Relaxed structures from a DFT study of the reaction N-H* + AlCl3 → N-AlCl2* + HCl (first ligand exchange) on AlN(10-10), with one NH2 on each top Al and one H on each top N

They can include metastable forms and reference structures, such as a clean host or a free molecule. Learned potentials proposed many of the starting structures, and made any amorphous part.

A slab (Al49Cl2H35N60), relaxed in r2SCAN+rVV10 with the first 72 atoms held:
146
Lattice="10.556 0 0 -4.6852 8.7729 0 0 0 30" pbc="T T F"
H 1.182 0.505 6
H 3.92 1.971 6
H 6.657 3.428 6
H -1.161 4.895 6
H 1.577 6.352 6
H 4.315 7.818 6
H 2.739 0.37 6.476
H 5.476 1.83 6.475
H 8.215 3.294 6.476
H 0.396 4.754 6.476
H 3.135 6.218 6.476
H 5.872 7.679 6.476
N 1.778 0.233 6.77
N 4.515 1.695 6.77
N 7.253 3.156 6.77
N -0.566 4.62 6.77
N 2.173 6.081 6.771
N 4.91 7.544 6.77
H 8.093 1.277 7.665
H 0.274 2.738 7.665
H 3.012 4.201 7.665
H 5.75 5.662 7.665
H -2.068 7.125 7.665
H 0.67 8.586 7.665
Al 1.391 0.721 8.49
Al 4.128 2.183 8.49
Al 6.866 3.645 8.49
Al -0.952 5.107 8.49
Al 1.786 6.569 8.49
Al 4.524 8.031 8.49
N 8.298 0.921 8.608
N 0.48 2.384 8.607
N 3.218 3.846 8.607
N 5.956 5.308 8.607
N -1.863 6.77 8.607
N 0.875 8.232 8.607
N 3.023 0.95 9.423
N 5.761 2.412 9.423
N -2.057 3.875 9.423
N 0.681 5.337 9.423
N 3.418 6.799 9.423
N -4.4 8.261 9.423
Al 6.633 0.752 9.457
Al 9.371 2.214 9.457
Al 1.553 3.676 9.457
Al 4.29 5.138 9.457
Al 7.028 6.6 9.457
Al -0.79 8.062 9.457
Al 0.003 0.001 11.213
N 6.924 0.212 11.232
Al 2.741 1.463 11.213
N -0.894 1.674 11.232
Al 5.479 2.925 11.213
N 1.844 3.136 11.232
Al -2.339 4.387 11.213
N 4.581 4.598 11.232
Al 0.398 5.849 11.213
N -3.237 6.06 11.232
Al 3.136 7.311 11.213
N -0.499 7.522 11.232
Al 5.278 0.001 12.131
N 1.648 0.214 12.116
Al 8.016 1.463 12.131
N 4.386 1.676 12.116
Al 0.198 2.925 12.131
N 7.124 3.138 12.116
Al 2.936 4.387 12.131
N -0.694 4.6 12.116
Al 5.673 5.849 12.131
N 2.043 6.062 12.116
Al -2.145 7.311 12.131
N 4.781 7.524 12.116
Al 1.372 0.735 13.906
N 8.296 0.942 13.919
Al 4.109 2.193 13.91
N 0.477 2.409 13.917
Al 6.842 3.657 13.906
N 3.215 3.866 13.921
Al -0.971 5.117 13.909
N 5.948 5.33 13.917
Al 1.766 6.58 13.904
N -1.867 6.789 13.919
Al 4.504 8.04 13.909
N 0.87 8.255 13.918
Al 6.65 0.735 14.813
N 3.015 0.944 14.81
Al -1.167 2.196 14.819
N 5.755 2.407 14.81
Al 1.57 3.652 14.823
N 8.487 3.866 14.801
Al 4.307 5.114 14.823
N 0.681 5.331 14.809
Al 7.039 6.579 14.819
N 3.407 6.787 14.809
Al -0.779 8.042 14.813
N -4.402 8.257 14.801
Al 0.001 0.035 16.574
N 6.925 0.208 16.604
Al 2.752 1.491 16.599
N -0.879 1.688 16.605
Al 5.446 2.929 16.599
N 1.841 3.134 16.613
Al 8.186 4.406 16.575
N 4.587 4.601 16.613
Al 0.392 5.866 16.586
N 7.302 6.056 16.605
Al 3.123 7.325 16.586
N -0.494 7.521 16.604
N 1.668 0.189 17.435
N 7.131 3.107 17.435
N -0.707 4.598 17.4
N 4.787 7.532 17.399
Al 5.263 0.031 17.45
Al 8.049 1.431 17.535
N 4.379 1.686 17.48
Al 0.197 2.945 17.544
Al 2.973 4.318 17.541
Al 5.659 5.862 17.544
N 2.068 6.015 17.475
Al -2.136 7.266 17.535
H -0.864 4.987 18.342
H 4.552 7.879 18.342
H 1.532 0.452 18.416
H 6.988 3.366 18.416
H 1.896 6.335 18.431
N 8.392 0.846 19.234
N -1.841 6.657 19.234
N 0.4 2.789 19.334
N 3.337 3.638 19.269
N 5.675 5.606 19.334
N 0.617 8.731 19.316
Al 4.295 1.843 19.402
H 9.324 1.123 19.533
H -2.589 6.036 19.533
H 2.445 3.554 19.764
H 3.902 4.332 19.763
H 0.093 7.987 19.766
H 1.526 8.752 19.766
H 0.907 2.104 19.878
H -0.285 3.222 19.94
H 5.961 4.804 19.878
H 5.696 6.416 19.939
H 7.786 1.169 19.98
H -1.772 7.34 19.98
Cl 2.726 0.93 20.67
Cl 5.927 2.639 20.671

A slab (Al49Cl2H35N60), relaxed in r2SCAN+rVV10 with the first 72 atoms held:
146
Lattice="10.556 0 0 -4.6852 8.7729 0 0 0 30" pbc="T T F"
H 1.182 0.505 6
H 3.919 1.971 6
H 6.657 3.428 6
H -1.161 4.895 6
H 1.577 6.352 6
H 4.315 7.818 6
H 2.739 0.37 6.476
H 5.476 1.83 6.475
H 8.215 3.294 6.476
H 0.396 4.754 6.475
H 3.135 6.218 6.476
H 5.872 7.679 6.476
N 1.778 0.233 6.77
N 4.515 1.695 6.77
N 7.253 3.156 6.771
N -0.566 4.62 6.77
N 2.173 6.081 6.771
N 4.91 7.544 6.77
H 8.093 1.277 7.665
H 0.274 2.738 7.665
H 3.012 4.201 7.665
H 5.75 5.662 7.665
H -2.068 7.125 7.665
H 0.67 8.586 7.665
Al 1.391 0.721 8.49
Al 4.128 2.183 8.49
Al 6.866 3.645 8.49
Al -0.952 5.107 8.49
Al 1.786 6.569 8.49
Al 4.524 8.031 8.49
N 8.298 0.921 8.607
N 0.48 2.384 8.607
N 3.218 3.846 8.607
N 5.956 5.308 8.607
N -1.863 6.77 8.607
N 0.875 8.232 8.607
N 3.023 0.95 9.423
N 5.761 2.412 9.423
N -2.057 3.875 9.423
N 0.681 5.337 9.423
N 3.418 6.799 9.423
N -4.4 8.261 9.423
Al 6.633 0.752 9.457
Al 9.371 2.214 9.457
Al 1.553 3.676 9.457
Al 4.29 5.138 9.457
Al 7.028 6.6 9.457
Al -0.79 8.062 9.457
Al 0.003 0.001 11.213
N 6.924 0.212 11.232
Al 2.741 1.463 11.213
N -0.894 1.674 11.232
Al 5.479 2.925 11.213
N 1.843 3.136 11.232
Al -2.339 4.387 11.213
N 4.581 4.598 11.232
Al 0.398 5.849 11.213
N -3.237 6.06 11.232
Al 3.136 7.311 11.213
N -0.499 7.522 11.232
Al 5.278 0.001 12.131
N 1.648 0.213 12.116
Al 8.016 1.463 12.131
N 4.386 1.676 12.116
Al 0.198 2.925 12.131
N 7.124 3.138 12.116
Al 2.936 4.387 12.131
N -0.694 4.6 12.116
Al 5.673 5.849 12.131
N 2.043 6.062 12.116
Al -2.145 7.311 12.131
N 4.781 7.524 12.116
Al 1.37 0.733 13.906
N 8.294 0.945 13.92
Al 4.109 2.195 13.907
N 0.475 2.406 13.919
Al 6.844 3.656 13.907
N 3.216 3.869 13.92
Al -0.973 5.117 13.905
N 5.952 5.33 13.919
Al 1.767 6.58 13.904
N -1.869 6.79 13.918
Al 4.503 8.043 13.907
N 0.872 8.254 13.918
Al 6.647 0.733 14.824
N 3.014 0.942 14.804
Al -1.169 2.193 14.822
N 5.755 2.408 14.808
Al 1.572 3.653 14.822
N -2.065 3.869 14.814
Al 4.307 5.118 14.827
N 0.672 5.326 14.799
Al 7.041 6.577 14.817
N 3.411 6.792 14.8
Al -0.774 8.044 14.812
N -4.404 8.254 14.809
Al 10.537 0.027 16.582
N 6.926 0.216 16.608
Al 2.742 1.487 16.584
N -0.889 1.684 16.61
Al 5.452 2.943 16.587
N 1.857 3.134 16.606
Al 8.198 4.403 16.587
N 4.594 4.609 16.616
Al 0.394 5.875 16.57
N -3.236 6.058 16.616
Al 3.117 7.33 16.579
N -0.505 7.521 16.598
N 1.655 0.195 17.441
N 4.402 1.64 17.425
N 7.126 3.118 17.438
N -0.683 4.577 17.424
N 2.051 6.032 17.411
N 4.781 7.513 17.42
Al 8.034 1.432 17.545
Al 0.235 2.902 17.539
Al -2.135 7.304 17.484
Al 2.954 4.368 17.562
Al 5.676 5.854 17.555
Al 0.616 8.746 17.56
H 1.482 0.498 18.405
H 4.186 2.023 18.362
H 6.954 3.372 18.412
H -0.735 4.836 18.408
H 1.827 6.392 18.35
H 4.561 7.899 18.352
N 3.36 3.836 19.235
N 8.369 0.921 19.254
N 0.481 2.544 19.293
N 5.961 5.669 19.346
N -1.899 6.942 19.337
N 0.805 8.147 19.25
H -1.739 5.954 19.519
H 9.258 1.223 19.641
H 1.324 2.174 19.713
H 4.194 4.2 19.673
H -2.831 7.059 19.748
H 1.724 8.22 19.672
H 2.665 3.676 19.948
H 6.453 4.948 19.853
H 7.675 0.943 19.989
H -0.059 2.965 20.037
H 5.277 6.057 19.984
Al -0.543 7.83 20.395
Cl 3.029 0.775 21.086
Cl -0.081 6.405 21.922
